Relaxed surfaces of ScTaN2 (R-3m)

Miller indices refer to the conventional cell with roughly a = 3.1 Å, c = 15.4 Å. A slab's termination, or an adsorbate's site, needn't be the most stable one. Unless it was free, the lattice is the bulk crystal's, which may come from another functional.

A (10-14) slab (14 N, 7 Sc and 7 Ta atoms), relaxed in r2SCAN:
28
Lattice="3.1131 0 0 0 6.2861 0 0 0 28.2035" pbc="T T F"
N 0 0.092 7.311
N 0 3.361 7.433
Sc 1.557 1.681 7.478
Ta 1.557 4.892 7.658
Ta 0 0.05 9.609
N 1.557 1.621 9.68
Sc 0 3.195 9.696
N 1.557 4.774 9.715
N 0 0.089 11.864
Ta 1.557 1.625 11.917
N 0 3.155 11.898
Sc 1.557 4.758 11.893
Sc 0 0 14.102
N 1.557 1.578 14.081
Ta 0 3.143 14.102
N 1.557 4.708 14.122
Sc 1.557 1.528 16.31
N 0 3.131 16.305
Ta 1.557 4.661 16.287
N 0 6.197 16.34
N 1.557 1.512 18.488
Sc 0 3.091 18.507
N 1.557 4.666 18.523
Ta 0 6.236 18.595
Ta 1.557 1.394 20.545
Sc 1.557 4.605 20.725
N 0 2.925 20.771
N 0 6.194 20.892
